Relaxed surfaces of AgAlTe2 (I-42d)

Miller indices refer to the conventional cell with roughly a = 6.3 Å, c = 11.9 Å. A slab's termination, or an adsorbate's site, needn't be the most stable one. Unless it was free, the lattice is the bulk crystal's, which may come from another functional.

A (101) slab (6 Ag, 6 Al and 12 Te atoms), relaxed in r2SCAN+rVV10 with the first 11 atoms held:
24
Lattice="6.3442 0 0 -3.1721 6.7953 0 0 0 30.4144" pbc="T T F"
Al 0 1.177 11.408
Te 1.586 5.964 11.993
Ag 3.172 3.834 12.811
Te 1.455 1.765 13.512
Ag 0 6.491 14.213
Te -1.586 4.361 15.03
Al 0 2.353 15.616
Te 4.889 0.284 16.317
Al 3.172 5.01 17.018
Te 1.586 3.003 17.604
Ag 3.172 0.872 18.421
Te 0.948 4.636 7.566
Ag 2.999 6.083 8.29
Ag 2.798 3.253 9.01
Te 1.727 0.651 9.483
Al 0.093 5.308 9.91
Te -1.425 3.286 10.724
Te -1.73 5.591 19.122
Ag 0.168 3.688 19.904
Te 4.882 1.475 20.533
Al 3.173 6.147 21.256
Al 2.743 1.915 21.875
Te 1.648 4.222 22.18
Te 1.625 0.039 23.148

A (110) slab (6 Ag, 6 Al and 12 Te atoms), relaxed in r2SCAN+rVV10:
24
Lattice="7.4992 0 0 -2.1322 7.1897 0 0 0 25.8003" pbc="T T F"
Te 2.932 6.311 6.693
Te -0.021 2.635 7.379
Al 6.977 0.14 7.965
Ag 2.384 3.995 8.008
Ag 2.039 6.982 9.193
Te -0.801 6.243 9.421
Al -1.042 3.617 9.565
Te 4.015 2.629 9.738
Te 0.213 2.76 11.728
Ag -2.084 7.171 11.715
Te 2.811 6.144 11.777
Al 2.73 3.511 11.853
Al 1.664 7.106 13.947
Te 3.877 2.549 14.023
Ag -1.018 3.577 14.085
Te -0.853 6.355 14.072
Te 2.949 6.224 16.062
Al 0.024 0.023 16.235
Te 0.265 2.648 16.379
Ag 3.105 3.387 16.607
Ag 3.45 0.4 17.793
Al 5.911 3.734 17.835
Te -1.088 6.23 18.421
Te 3.998 2.716 19.107

A (102) slab (10 Ag, 10 Al and 20 Te atoms), relaxed in r2SCAN+rVV10 with the first 8 atoms held:
40
Lattice="6.3442 0 0 0 17.4771 0 0 0 23.306" pbc="T T F"
Te 4.758 15.151 11.563
Te 4.889 1.948 11.653
Al 0 4.133 11.653
Te 4.758 6.222 11.743
Ag 0 8.502 11.653
Te 4.627 10.687 11.653
Ag 0 12.871 11.653
Al 0 17.241 11.653
Te 4.593 2.36 6.756
Te 4.89 6.528 7.021
Te 4.365 15.289 7.107
Te 4.653 10.688 7.367
Ag 5.65 0.099 7.94
Al 5.772 4.236 7.891
Ag 5.779 13.179 7.991
Al 5.918 8.602 8.139
Ag 3.503 1.893 9.24
Ag 3.349 6.206 9.345
Al 3.209 15.216 9.356
Te 1.462 4.12 9.465
Te 1.735 8.568 9.478
Al 3.131 10.84 9.489
Te 1.711 13.001 9.474
Te 1.571 17.295 9.544
Te 1.571 4.078 13.762
Te 1.711 8.372 13.832
Al 3.131 10.533 13.817
Te 1.735 12.805 13.828
Te 1.462 17.253 13.841
Al 3.209 6.157 13.95
Ag 3.349 15.168 13.961
Ag 3.503 2.003 14.066
Al 5.918 12.772 15.167
Ag 5.779 8.195 15.315
Ag 5.65 3.798 15.365
Al 5.772 17.138 15.415
Te 4.653 10.685 15.939
Te 4.365 6.084 16.199
Te 4.89 14.845 16.285
Te 4.593 1.536 16.55

A (211) slab (8 Ag, 8 Al and 16 Te atoms), relaxed in r2SCAN+rVV10 with the first 14 atoms held:
32
Lattice="7.4992 0 0 -0.5513 11.6804 0 0 0 26.3666" pbc="T T F"
Te 6.075 3.255 10.883
Al 6.948 9.957 11.342
Te 4.458 10.683 11.744
Ag 5.882 5.777 12.032
Te 3.281 6.64 12.492
Ag 4.816 1.596 12.723
Te 2.215 2.53 13.011
Al 3.198 9.096 13.413
Te 0.708 9.893 13.644
Al 2.132 4.915 14.103
Te 7.141 5.641 14.505
Ag 1.066 0.735 14.794
Te 5.964 1.598 15.253
Ag 6.948 8.235 15.484
Te 4.597 1.268 6.967
Ag 6.773 0.452 8.178
Al 4.396 2.828 8.956
Te 2.172 4.143 8.95
Ag 3.573 11.622 9.338
Te 0.744 11.671 9.785
Te 6.654 7.737 10.048
Al 1.091 2.483 10.636
Ag 1.369 6.36 10.569
Al 5.432 4.043 15.512
Te 4.368 9.235 15.7
Te 3.205 4.789 16.494
Ag 2.575 7.534 16.808
Al 4.107 11.576 16.916
Te 2.231 0.733 17.35
Al 0.1 10.468 18.022
Te 0.325 7.972 18.169
Te 5.485 11.483 19.063
